Relaxed surfaces of Li2CdSnS4 (Pmn21)

Miller indices refer to the conventional cell with roughly a = 8.0 Å, b = 7.0 Å, c = 6.5 Å. A slab's termination, or an adsorbate's site, needn't be the most stable one. Unless it was free, the lattice is the bulk crystal's, which may come from another functional.

A (010) slab (4 Cd, 8 Li, 16 S and 4 Sn atoms), relaxed in r2SCAN:
32
Lattice="6.5371 0 0 0 8.0007 0 0 0 26.0815" pbc="T T F"
S 4.039 1.936 7.103
S 4.039 6.065 7.103
Li 6.379 1.997 7.534
Li 6.379 6.004 7.534
S 0.867 0 8.27
Sn 3.297 0 8.298
Cd 3.333 4 8.41
S 0.738 4 8.478
S 3.993 0 10.614
Cd 0.007 0 10.672
S 4.134 4 10.837
Sn 6.535 4 10.771
Li 3.29 1.975 11.84
Li 3.29 6.026 11.84
S 0.842 2.07 11.925
S 0.842 5.93 11.925
S 4.111 1.93 14.157
Li 0.021 2.026 14.242
Li 0.021 5.975 14.242
S 4.111 6.071 14.157
S 0.866 0 15.244
Sn 3.266 0 15.31
Cd 3.276 4 15.41
S 0.724 4 15.467
S 4.006 0 17.604
Cd 0.065 0 17.671
Sn 0.029 4 17.784
S 4.135 4 17.812
Li 3.11 2.003 18.547
Li 3.11 5.997 18.547
S 0.771 2.065 18.978
S 0.771 5.936 18.978

A (120) slab (8 Cd, 16 Li, 32 S and 8 Sn atoms), relaxed in r2SCAN:
64
Lattice="6.5371 0 0 0 17.4598 0 0 0 28.2467" pbc="T T F"
S 4.048 0.713 7.139
S 0.692 3.32 7.449
Li 6.389 1.098 7.508
Cd 3.047 2.804 7.999
S 4.05 14.615 8.672
S 0.872 16.918 8.916
Sn 3.299 16.844 9.001
Li 6.394 14.788 9.082
Sn 0.043 4.266 9.575
S 4.14 4.258 9.675
S 0.764 6.476 9.808
Li 3.101 6.391 10.046
S 4.055 10.901 10.322
Li 6.408 11.109 10.677
Cd 3.338 13.292 10.73
S 0.748 13.342 10.754
S 3.994 0.426 11.07
Cd 0.022 0.453 11.123
S 0.848 2.841 11.383
Li 3.302 2.776 11.444
Li 0.046 7.31 11.938
S 4.128 7.44 11.948
S 0.878 9.585 12.165
Sn 3.288 9.681 12.228
Sn 0.011 14.275 12.853
S 4.147 14.316 12.919
Li 3.305 16.58 13.02
S 0.85 16.513 13.107
Li 0.052 3.699 13.548
S 4.13 3.626 13.574
S 0.735 6.003 13.908
Cd 3.286 6.042 13.897
Cd 0.018 10.546 14.35
S 4.004 10.586 14.338
Li 3.321 12.89 14.699
S 0.861 12.962 14.673
S 4.118 0.076 15.14
Li 0.036 0.009 15.227
S 0.878 2.273 15.328
Sn 3.28 2.314 15.394
Sn 0.019 6.908 16.018
S 4.147 7.003 16.082
S 0.859 9.149 16.299
Li 3.315 9.279 16.308
Li 0.034 13.813 16.803
S 4.117 13.748 16.863
Cd 3.29 16.136 17.124
S 0.725 16.163 17.177
S 4.016 3.246 17.492
Cd 0.07 3.297 17.517
Li 3.139 5.48 17.57
S 0.787 5.687 17.925
Li 6.369 10.198 18.201
S 4.033 10.113 18.439
S 0.872 12.331 18.571
Sn 3.312 12.323 18.672
Li 3.126 1.801 19.164
Sn 0.03 17.204 19.245
S 4.141 17.131 19.33
S 0.782 1.974 19.575
Cd 6.315 13.785 20.247
Li 3.12 15.491 20.739
S 3.961 13.269 20.797
S 0.779 15.876 21.108

A (230) slab (12 Cd, 24 Li, 48 S and 12 Sn atoms), relaxed in r2SCAN:
96
Lattice="6.5371 0 0 0 27.7724 0 0 0 28.4603" pbc="T T F"
S 0.691 2.912 7.135
S 4.047 0.286 7.155
Li 6.386 0.715 7.474
Cd 3.044 2.467 7.746
Sn 0.044 4.123 9.123
S 0.759 6.347 9.069
S 4.062 10.879 9.126
S 4.05 24.72 9.126
S 0.871 27.038 9.077
S 4.14 4.122 9.224
S 0.706 13.492 9.183
Sn 3.299 26.973 9.171
Li 3.088 6.277 9.317
Li 6.415 11.271 9.444
Li 6.393 24.945 9.511
Cd 3.065 13.051 9.777
S 0.877 9.765 11.007
Cd 0.022 0.537 11.139
S 3.995 0.496 11.09
S 0.85 2.938 11.095
Li 0.055 7.466 11.072
S 4.128 7.546 11.076
Sn 3.287 9.791 11.127
Li 3.302 2.871 11.163
Sn 0.062 14.647 11.206
S 0.78 16.872 11.221
S 4.061 21.252 11.245
S 4.159 14.653 11.308
Cd 3.338 23.672 11.336
S 0.747 23.724 11.354
Li 3.109 16.799 11.488
Li 6.415 21.494 11.56
Li 0.056 4.062 13.133
Cd 0.027 10.992 13.077
S 4.002 11.007 13.074
S 0.865 13.403 13.138
S 4.132 3.974 13.172
S 0.736 6.394 13.186
Cd 3.285 6.403 13.195
S 0.883 20.18 13.239
Li 3.304 27.22 13.19
Li 3.329 13.387 13.253
Li 0.055 17.887 13.263
S 4.133 18.022 13.288
Sn 3.294 20.276 13.289
Sn 0.01 24.92 13.314
S 0.848 27.172 13.283
S 4.146 24.963 13.381
S 0.877 2.867 15.079
Sn 3.279 2.91 15.147
S 4.117 0.657 15.177
Sn 0.025 7.554 15.172
S 4.151 7.65 15.222
S 0.864 9.808 15.172
Li 3.324 9.943 15.197
Li 0.061 14.443 15.207
Li 0.035 0.609 15.271
S 4.134 14.427 15.322
Cd 0.017 21.427 15.265
S 4.005 21.435 15.275
Li 3.324 23.768 15.328
S 0.864 23.856 15.288
S 0.734 16.822 15.386
Cd 3.295 16.837 15.384
Li 3.146 6.336 16.9
Li 6.377 11.03 16.972
S 4.016 4.105 17.107
Cd 0.07 4.158 17.124
S 0.793 6.578 17.216
S 4.049 10.958 17.24
S 0.891 13.176 17.152
Sn 3.33 13.183 17.254
Sn 0.018 18.038 17.333
Li 0.034 24.958 17.298
Cd 3.291 27.292 17.321
S 0.859 20.284 17.384
Li 3.323 20.364 17.388
S 4.119 24.892 17.366
S 0.726 27.333 17.37
S 4.145 18.065 17.454
Cd 6.334 14.779 18.683
Li 3.124 2.885 18.949
Li 3.147 16.559 19.016
Li 6.356 21.553 19.144
S 0.872 23.708 19.237
Sn 0.03 0.856 19.289
S 0.782 3.109 19.334
S 3.975 14.338 19.277
S 0.794 16.951 19.335
Sn 3.313 23.707 19.338
S 4.14 0.792 19.383
S 4.027 21.483 19.392
Cd 6.313 25.363 20.714
Li 3.118 27.114 20.986
S 3.96 24.918 21.326
S 0.778 27.544 21.305

A (110) slab (4 Cd, 8 Li, 16 S and 4 Sn atoms), relaxed in r2SCAN:
32
Lattice="6.5371 0 0 0 10.6214 0 0 0 23.9369" pbc="T T F"
S 0.703 2.364 7.099
S 4.068 10.422 7.609
Li 6.424 0.241 7.82
Cd 3.059 2.054 7.776
S 0.769 6.094 8.378
Li 3.094 6.052 8.663
Sn 0.058 3.915 8.836
S 4.156 3.929 8.955
S 0.884 9.741 9.678
Sn 3.295 9.78 9.796
Li 0.062 7.499 10.181
S 4.134 7.577 10.207
S 0.874 3.114 10.986
Li 3.333 3.089 11.119
Cd 0.026 0.756 11.428
S 4.006 0.74 11.463
S 0.737 6.868 12.474
Cd 3.294 6.852 12.509
Li 0.064 4.519 12.818
S 4.142 4.494 12.951
S 0.865 0.031 13.73
Li 3.331 0.109 13.756
Sn 0.026 8.45 14.141
S 4.153 8.488 14.259
S 0.888 3.679 14.982
Sn 3.327 3.693 15.101
Li 6.362 1.556 15.274
S 4.037 1.514 15.559
Li 3.156 7.367 16.117
Cd 6.327 5.554 16.161
S 0.8 7.807 16.328
S 3.971 5.244 16.838
